Relaxed structures from a DFT study of Si substituting for Co at the asymmetric 61.9° grain boundary (1 -5 5)/(-7 -1 1) (Σ17) in fluorite CoSi2

They can include metastable forms and reference structures, such as a clean host or a free molecule. Learned potentials proposed many of the starting structures, and made any amorphous part.

A form of the boundary (Co76Si164), relaxed in r2SCAN:
240
Lattice="7.5173 0 -0.0014 1.8793 13.4211 -0.011 -5.6307 4.1562 30.23" pbc="T T T"
Si 3.771 1.324 0.172
Si 7.527 1.315 0.171
Co 1.889 2.629 0.393
Co 5.653 2.634 0.388
Si 3.764 3.947 0.583
Si 7.523 3.951 0.583
Si 3.763 6.565 0.948
Si 7.524 6.563 0.944
Co 1.88 7.883 1.082
Co 5.641 7.882 1.077
Si 3.762 9.198 1.238
Si 7.519 9.2 1.232
Si 3.757 11.867 1.617
Si 7.514 11.866 1.619
Co 1.872 13.183 1.869
Co 5.631 13.186 1.851
Si 1.866 1.069 2.078
Si 5.624 1.071 2.069
Si 5.654 3.667 2.446
Si 1.892 3.661 2.453
Co 3.78 4.98 2.646
Co 7.545 4.984 2.649
Si 1.904 6.314 2.779
Si 5.66 6.31 2.768
Si 1.896 8.934 3.092
Si 5.662 8.938 3.089
Co 3.747 10.273 3.274
Co 7.511 10.273 3.277
Si 1.883 11.594 3.491
Si 5.627 11.592 3.464
Si -0.028 0.766 3.936
Si 3.738 0.776 3.911
Co 1.863 2.1 4.182
Co 5.625 2.11 4.16
Si -0.029 3.43 4.353
Si 3.72 3.43 4.351
Si 0.052 6.007 4.673
Si 3.812 5.999 4.667
Co 1.991 7.375 4.843
Co 5.745 7.372 4.818
Si 3.852 8.684 4.835
Si 7.622 8.699 4.873
Si 7.518 11.346 5.209
Si 3.759 11.3 5.25
Co 5.615 12.574 5.6
Co 1.854 12.557 5.68
Si 3.691 13.909 5.729
Si 7.451 13.943 5.735
Si 1.742 3.119 6.221
Si 5.519 3.159 6.168
Si 1.73 5.735 6.449
Si 5.502 5.756 6.447
Co -0.13 4.415 6.518
Co 3.628 4.421 6.514
Si 6.441 7.995 6.947
Si 2.703 7.951 6.957
Si 4.591 9.555 7.159
Si 0.782 9.638 7.251
Si 6.438 11.212 7.43
Si 2.623 11.191 7.537
Si 4.865 13.129 7.739
Si 1.085 13.085 7.777
Si 4.955 1.555 8.043
Si 1.209 1.498 8.107
Co 4.623 7.447 8.129
Co 0.876 7.515 8.129
Si -0.831 3.369 8.472
Si 2.954 3.368 8.474
Si 0.789 5.321 8.826
Co 4.584 11.137 8.827
Si 4.55 5.294 8.85
Co 6.76 12.734 9.175
Co 1.188 14.653 9.337
Co 4.996 14.703 9.347
Si 2.75 7.061 9.405
Si 6.506 7.055 9.398
Si 0.891 8.943 9.842
Si 4.635 8.962 9.807
Co -1.082 4.877 10.122
Co 2.658 4.889 10.121
Si 6.475 10.704 10.193
Si 2.772 10.76 10.167
Si 1.059 12.618 10.544
Si 4.699 12.658 10.542
Si 2.967 14.453 10.785
Si 6.721 14.504 10.839
Co -0.978 8.665 11.037
Co 2.764 8.677 11.044
Si -0.899 2.826 11.149
Si 2.863 2.839 11.152
Si 0.842 4.688 11.516
Si 4.597 4.696 11.501
Co 6.634 12.376 11.72
Co 2.851 12.354 11.782
Si -1 6.497 11.891
Si 2.748 6.503 11.889
Si 4.662 8.399 12.348
Co 0.975 2.579 12.43
Si 0.899 8.381 12.373
Co 4.732 2.606 12.464
Si 2.834 10.245 12.746
Si -0.926 10.251 12.741
Si 0.956 12.085 13.114
Si 4.746 12.08 13.085
Co 0.876 6.244 13.196
Co 4.635 6.261 13.178
Si 6.607 13.927 13.446
Si 2.846 13.928 13.455
Si -0.91 2.335 13.775
Si 2.838 2.331 13.768
Co 0.951 9.982 14.034
Co 4.721 9.984 14.024
Si 0.92 4.148 14.137
Si 4.677 4.171 14.147
Si -0.991 5.995 14.503
Si 2.771 5.993 14.5
Co 4.727 13.656 14.745
Co 0.963 13.665 14.757
Si 0.922 7.84 14.889
Si 4.687 7.843 14.878
Si -0.921 9.734 15.339
Si 2.844 9.738 15.328
Co -0.961 3.921 15.473
Co 2.803 3.912 15.461
Si 0.995 11.585 15.717
Si 4.757 11.582 15.715
Si -0.912 13.406 16.07
Si 2.846 13.429 16.08
Co -0.955 7.593 16.194
Co 2.815 7.595 16.184
Si 0.928 15.246 16.45
Si 4.676 15.242 16.443
Si 0.92 3.65 16.762
Si -2.841 3.65 16.771
Co -0.869 11.316 17.039
Co 2.89 11.333 17.022
Si -0.98 5.497 17.132
Si 2.81 5.493 17.104
Si 0.932 7.332 17.471
Si 4.692 7.326 17.476
Si 2.867 9.196 17.844
Co -0.966 14.971 17.754
Co 2.791 14.999 17.787
Si -0.896 9.178 17.87
Si 1.018 11.074 18.329
Si 4.766 11.081 18.327
Co 0.915 5.223 18.436
Co -2.868 5.201 18.497
Si -0.832 12.881 18.717
Si 2.924 12.889 18.701
Si 0.903 14.738 19.066
Si 4.665 14.751 19.068
Co 1.002 8.901 19.173
Co 4.744 8.912 19.18
Si -2.955 3.073 19.378
Si 0.799 3.125 19.433
Si -0.933 4.919 19.676
Si 2.707 4.959 19.674
Si -2.709 6.873 20.025
Si 0.993 6.817 20.051
Co 1.107 12.689 20.097
Co 4.847 12.7 20.095
Si -0.87 8.615 20.411
Si 2.875 8.634 20.375
Si -2.74 10.522 20.819
Si 1.016 10.516 20.812
Co -1.23 2.874 20.87
Co 2.578 2.924 20.881
Co -2.994 4.843 21.043
Co -0.818 6.44 21.39
Si -0.784 12.283 21.367
Si 2.977 12.256 21.391
Si 0.812 14.21 21.743
Si 4.597 14.209 21.745
Co -0.857 10.131 22.089
Co 2.89 10.062 22.089
Si 2.557 16.079 22.111
Si -1.189 16.022 22.174
Si 2.68 4.492 22.441
Si -1.099 4.448 22.478
Si 1.143 6.386 22.681
Si -2.672 6.366 22.788
Si 2.984 7.939 22.967
Si -0.825 8.022 23.058
Si -2.675 9.583 23.271
Si 1.063 9.626 23.261
Co 0.138 13.156 23.704
Co 3.896 13.162 23.699
Si -1.736 11.821 23.77
Si 2.036 11.843 23.769
Si -1.753 14.419 24.049
Si 2.024 14.458 23.997
Si -3.685 3.634 24.482
Si 0.075 3.668 24.489
Co 1.912 5.021 24.537
Co -1.849 5.003 24.618
Si -3.752 6.231 25.009
Si 0.007 6.277 24.967
Si -3.856 8.878 25.345
Si -0.086 8.893 25.382
Co -1.979 10.206 25.399
Co 1.775 10.203 25.375
Si 3.714 11.571 25.545
Si -0.046 11.578 25.551
Si 0.046 14.147 25.867
Si 3.795 14.147 25.864
Co 1.903 15.477 26.036
Co -1.859 15.467 26.058
Si 0.028 16.802 26.306
Si 3.794 16.811 26.282
Si 1.883 5.983 26.726
Si -1.861 5.985 26.754
Co -3.745 7.304 26.941
Co 0.019 7.304 26.944
Si -1.896 8.639 27.129
Si 1.87 8.643 27.126
Si -1.894 11.267 27.45
Si 1.862 11.263 27.439
Co -3.779 12.593 27.568
Co -0.014 12.597 27.572
Si -1.888 13.911 27.772
Si 1.874 13.916 27.765
Si -1.859 16.506 28.149
Si 1.9 16.508 28.14
Co 1.894 4.394 28.349
Co -1.865 4.391 28.366
Si -3.748 5.712 28.599
Si 0.009 5.711 28.601
Si -3.753 8.378 28.985
Si 0.004 8.379 28.979
Co -1.875 9.695 29.14
Co 1.886 9.694 29.136
Si -3.758 11.014 29.273
Si 0.003 11.012 29.27
Si -3.757 13.626 29.634
Si 0.002 13.63 29.635
Co -1.887 14.943 29.829
Co 1.877 14.948 29.825
Si -3.761 16.262 30.046
Si -0.005 16.253 30.045

The guest in the perfect crystal (Co47Si97), relaxed in r2SCAN:
144
Lattice="13.0204 0 0 -4.3401 12.2757 0 -4.3401 -6.1379 11.276" pbc="T T T"
Co 0.001 0.002 0.005
Co 6.514 0.001 0.003
Si 2.165 0.755 0.02
Si 8.683 0.769 -0.001
Si -0.009 2.291 0.023
Si 6.516 2.303 0.007
Co 8.683 3.072 0
Si 10.849 3.84 0.004
Si 4.356 3.851 0.02
Si 2.179 5.388 0.023
Si 8.682 5.373 0.002
Co -2.17 6.142 0.004
Co 4.343 6.142 0.003
Si 0 6.912 0.005
Si 6.516 6.912 0.004
Si -2.17 8.441 0.003
Si 4.342 8.447 0.006
Co 6.511 9.21 0.006
Si 8.681 9.974 0.004
Si 0.004 11.507 0.008
Si 6.508 11.509 0.007
Si 1.09 -0.768 1.882
Si 7.595 -0.764 1.885
Co 3.259 0 1.883
Co 9.765 0.004 1.879
Si -1.087 0.772 1.88
Si 5.429 0.768 1.877
Si 3.258 2.302 1.885
Si 9.765 2.305 1.883
Co -1.085 3.072 1.883
Co 5.43 3.07 1.884
Si 1.087 3.84 1.882
Si 7.6 3.837 1.88
Si -1.084 5.372 1.88
Si 5.429 5.369 1.882
Co 1.085 6.142 1.884
Co 7.598 6.138 1.879
Si -3.253 6.908 1.882
Si 3.254 6.91 1.88
Si 1.083 8.443 1.882
Si 7.596 8.44 1.88
Co -3.252 9.208 1.879
Co 3.253 9.21 1.879
Si -1.081 9.975 1.88
Si 5.425 9.978 1.877
Si 10.858 -0.751 3.742
Si 6.504 6.892 3.739
Si 4.328 8.428 3.742
Si -4.327 9.989 3.739
Si 4.341 -0.765 3.763
Co 0.002 0.002 3.758
Co 6.51 0.003 3.76
Si 2.176 0.771 3.756
Si 8.68 0.773 3.755
Si 0.002 2.306 3.758
Si 6.51 2.302 3.763
Co 2.172 3.07 3.756
Co 8.682 3.07 3.764
Si -2.167 3.838 3.759
Si 4.342 3.833 3.756
Si 2.167 5.368 3.758
Si 8.683 5.368 3.758
Co -2.167 6.138 3.758
Co 4.34 6.138 3.759
Si 0.002 6.906 3.761
Si -2.166 8.44 3.758
Co 0 9.208 3.763
Co 6.511 9.207 3.767
Si 2.167 9.977 3.755
Si 9.698 -2.252 5.516
Si -5.356 8.392 5.519
Co 1.076 -3.069 5.643
Co 7.604 -3.066 5.643
Si 3.259 -2.299 5.638
Si 1.097 -0.752 5.622
Si 7.57 -0.75 5.641
Co -3.253 -0.009 5.644
Co 3.256 0.003 5.64
Si -1.074 0.784 5.619
Si 5.422 0.773 5.635
Si -3.255 2.303 5.64
Si 3.253 2.304 5.639
Co -1.082 3.069 5.639
Co 5.425 3.07 5.64
Si 1.09 3.836 5.635
Si 7.597 3.837 5.636
Si -1.079 5.367 5.637
Si 5.415 5.355 5.624
Co -5.425 6.149 5.644
Co 1.087 6.136 5.639
Si -3.229 6.891 5.636
Si 3.246 6.892 5.621
Si 1.083 8.438 5.639
Si 8.539 -3.883 7.519
Si 2.192 -3.848 7.52
Si -2.17 -3.068 7.519
Co 4.342 -3.067 7.519
Si 0.143 -2.251 7.519
Si 6.491 -2.286 7.517
Si 4.332 -0.763 7.521
Si -2.172 -0.616 7.521
Co -0.006 -0.008 7.519
Co 6.507 0.004 7.521
Si -4.358 0.786 7.516
Si 2.173 0.773 7.518
Si 0.004 2.305 7.521
Si 6.505 2.308 7.521
Co -4.339 3.071 7.519
Co 2.172 3.071 7.519
Si -2.162 3.833 7.517
Si 4.339 3.837 7.517
Si -4.319 5.356 7.522
Si 2.17 5.368 7.521
Co -2.164 6.138 7.518
Co 4.349 6.149 7.52
Si -6.506 6.758 7.518
Si 0.011 6.904 7.518
Si 5.425 -3.836 9.401
Co 1.079 -3.068 9.395
Co 7.607 -3.065 9.394
Si 3.26 -2.297 9.399
Si 1.097 -0.751 9.418
Si 7.572 -0.749 9.403
Co -3.253 -0.006 9.395
Co 3.256 0.005 9.4
Si -1.072 0.787 9.414
Si 5.422 0.775 9.401
Si -3.254 2.306 9.402
Si 3.254 2.306 9.403
Co -1.082 3.072 9.398
Co 5.425 3.072 9.399
Si -5.422 3.838 9.398
Si 1.09 3.838 9.399
Si -1.079 5.369 9.403
Si 5.417 5.357 9.419
Co -5.424 6.15 9.395
Co 1.087 6.139 9.399
Si -3.227 6.891 9.398
Si 3.246 6.894 9.416
Si -1.014 -3.883 9.522
Si -3.321 -2.249 9.519
Co -2.167 -3.065 11.27
Co -4.339 3.072 11.274
Si -2.167 3.84 11.275
